Relaxed crystal structures

Mn4Ga3Ge (I4/mmm), relaxed in r2SCAN:
{"group": "I4/mmm", "cell": {"a": 5.574, "c": 7.292}, "sites": [["Mn", "8f", 0.25, 0.25, 0.25], ["Ge", "2a", 0, 0, 0], ["Ga", "2b", 0, 0, 0.5], ["Ga", "4c", 0, 0.5, 0]]}

Mn4Co3Ni (Im-3m), relaxed in r2SCAN:
{"group": "Im-3m", "cell": {"a": 5.723}, "sites": [["Mn", "8c", 0.25, 0.25, 0.25], ["Ni", "2a", 0, 0, 0], ["Co", "6b", 0, 0.5, 0.5]]}

Mn4CoNi3 (Im-3m), relaxed in r2SCAN:
{"group": "Im-3m", "cell": {"a": 5.809}, "sites": [["Mn", "8c", 0.25, 0.25, 0.25], ["Co", "2a", 0, 0, 0], ["Ni", "6b", 0, 0.5, 0.5]]}

Mn4CoPd3 (Im-3m), relaxed in r2SCAN:
{"group": "Im-3m", "cell": {"a": 6.118}, "sites": [["Mn", "8c", 0.25, 0.25, 0.25], ["Co", "2a", 0, 0, 0], ["Pd", "6b", 0, 0.5, 0.5]]}
